Relaxed structures: TiTa2Mo

Films of TiTa2Mo with (010) faces were cut to different thicknesses. Each has the bulk's composition, and bare surfaces. Indices refer to the conventional cell of the ordered crystal (Immm). The in-plane lattice was held at the bulk's, and all atoms relaxed.

TiTa2Mo (Immm), relaxed in r2SCAN+SOC:
{"group": "Immm", "cell": {"a": 3.246, "b": 4.625, "c": 9.116}, "sites": [["Mo", "2c", 0, 0, 0.5], ["Ta", "4j", 0, 0.5, 0.2358], ["Ti", "2a", 0, 0, 0]]}

The (010) surface of TiTa2Mo (Immm), 4.6 Å film, relaxed in r2SCAN:
8
Lattice="9.1218 0 0 0 3.248 0 0 0 15.2884" pbc="T T F"
Ta 2.134 0 6.564
Ta 6.988 0 6.564
Ti 4.561 1.624 6.603
Mo 0 1.624 6.662
Mo 4.561 0 8.626
Ti 0 0 8.685
Ta 2.427 1.624 8.725
Ta 6.694 1.624 8.725

The (010) surface of TiTa2Mo (Immm), 4.6 Å film, relaxed in PBEsol:
8
Lattice="9.0533 0 0 0 3.2211 0 0 0 15.2884" pbc="T T F"
Ti 4.527 1.611 6.544
Ta 2.138 0 6.561
Ta 6.915 0 6.561
Mo 0 1.611 6.767
Mo 4.527 0 8.521
Ti 0 0 8.744
Ta 2.388 1.611 8.727
Ta 6.665 1.611 8.727

The (010) surface of TiTa2Mo (Immm), 4.6 Å film, relaxed in r2SCAN+SOC:
8
Lattice="9.1173 0 0 0 3.2454 0 0 0 15.2884" pbc="T T F"
Ta 2.133 0 6.56
Ta 6.984 0 6.56
Ti 4.559 1.623 6.601
Mo 0 1.623 6.661
Mo 4.559 0 8.627
Ti 0 0 8.687
Ta 2.425 1.623 8.728
Ta 6.692 1.623 8.728

The (010) surface of TiTa2Mo (Immm), 6.9 Å film, relaxed in r2SCAN:
12
Lattice="9.1218 0 0 0 3.248 0 0 0 17.5768" pbc="T T F"
Ta 2.082 0 6.528
Ta 7.04 0 6.528
Mo 0 1.624 6.546
Ti 4.561 1.624 6.701
Ti 0 0 8.788
Mo 4.561 0 8.788
Ta 2.304 1.624 8.788
Ta 6.818 1.624 8.788
Ti 4.561 1.624 10.876
Ta 2.082 0 11.048
Ta 7.04 0 11.048
Mo 0 1.624 11.031

The (010) surface of TiTa2Mo (Immm), 6.9 Å film, relaxed in PBEsol:
12
Lattice="9.0533 0 0 0 3.2211 0 0 0 17.5768" pbc="T T F"
Ta 2.085 0 6.539
Ta 6.968 0 6.539
Mo 0 1.611 6.566
Ti 4.527 1.611 6.699
Ti 0 0 8.788
Mo 4.527 0 8.788
Ta 2.288 1.611 8.788
Ta 6.765 1.611 8.788
Ti 4.527 1.611 10.878
Ta 2.085 0 11.037
Ta 6.968 0 11.037
Mo 0 1.611 11.01

The (010) surface of TiTa2Mo (Immm), 6.9 Å film, relaxed in r2SCAN+SOC:
12
Lattice="9.1173 0 0 0 3.2454 0 0 0 17.5768" pbc="T T F"
Ta 2.085 0 6.523
Ta 7.032 0 6.523
Mo 0 1.623 6.547
Ti 4.559 1.623 6.698
Ti 0 0 8.788
Mo 4.559 0 8.788
Ta 2.304 1.623 8.788
Ta 6.814 1.623 8.788
Ti 4.559 1.623 10.879
Mo 0 1.623 11.029
Ta 2.085 0 11.053
Ta 7.032 0 11.053

The (010) surface of TiTa2Mo (Immm), 9.2 Å film, relaxed in r2SCAN:
16
Lattice="9.1218 0 0 0 3.248 0 0 0 19.8652" pbc="T T F"
Ta 2.058 0 6.544
Ta 7.064 0 6.544
Mo 0 1.624 6.629
Ti 4.561 1.624 6.677
Mo 4.561 0 8.734
Ta 2.348 1.624 8.762
Ta 6.774 1.624 8.762
Ti 0 0 8.875
Ti 4.561 1.624 10.99
Ta 2.213 0 11.103
Ta 6.909 0 11.103
Mo 0 1.624 11.131
Ti 0 0 13.188
Mo 4.561 0 13.237
Ta 2.503 1.624 13.321
Ta 6.619 1.624 13.321

The (010) surface of TiTa2Mo (Immm), 9.2 Å film, relaxed in PBEsol:
16
Lattice="9.0533 0 0 0 3.2211 0 0 0 19.8652" pbc="T T F"
Ta 2.066 0 6.565
Ta 6.987 0 6.565
Mo 0 1.611 6.649
Ti 4.527 1.611 6.685
Mo 4.527 0 8.744
Ta 2.325 1.611 8.773
Ta 6.729 1.611 8.773
Ti 0 0 8.869
Ti 4.527 1.611 10.997
Ta 2.202 0 11.092
Ta 6.851 0 11.092
Mo 0 1.611 11.122
Ti 0 0 13.181
Mo 4.527 0 13.216
Ta 2.461 1.611 13.3
Ta 6.593 1.611 13.3

The (010) surface of TiTa2Mo (Immm), 9.2 Å film, relaxed in r2SCAN+SOC:
16
Lattice="9.1173 0 0 0 3.2454 0 0 0 19.8652" pbc="T T F"
Ta 2.061 0 6.537
Ta 7.056 0 6.537
Mo 0 1.623 6.627
Ti 4.559 1.623 6.674
Mo 4.559 0 8.736
Ta 2.348 1.623 8.761
Ta 6.77 1.623 8.761
Ti 0 0 8.872
Ti 4.559 1.623 10.993
Ta 2.211 0 11.104
Ta 6.906 0 11.104
Mo 0 1.623 11.129
Ti 0 0 13.191
Mo 4.559 0 13.238
Ta 2.497 1.623 13.328
Ta 6.62 1.623 13.328
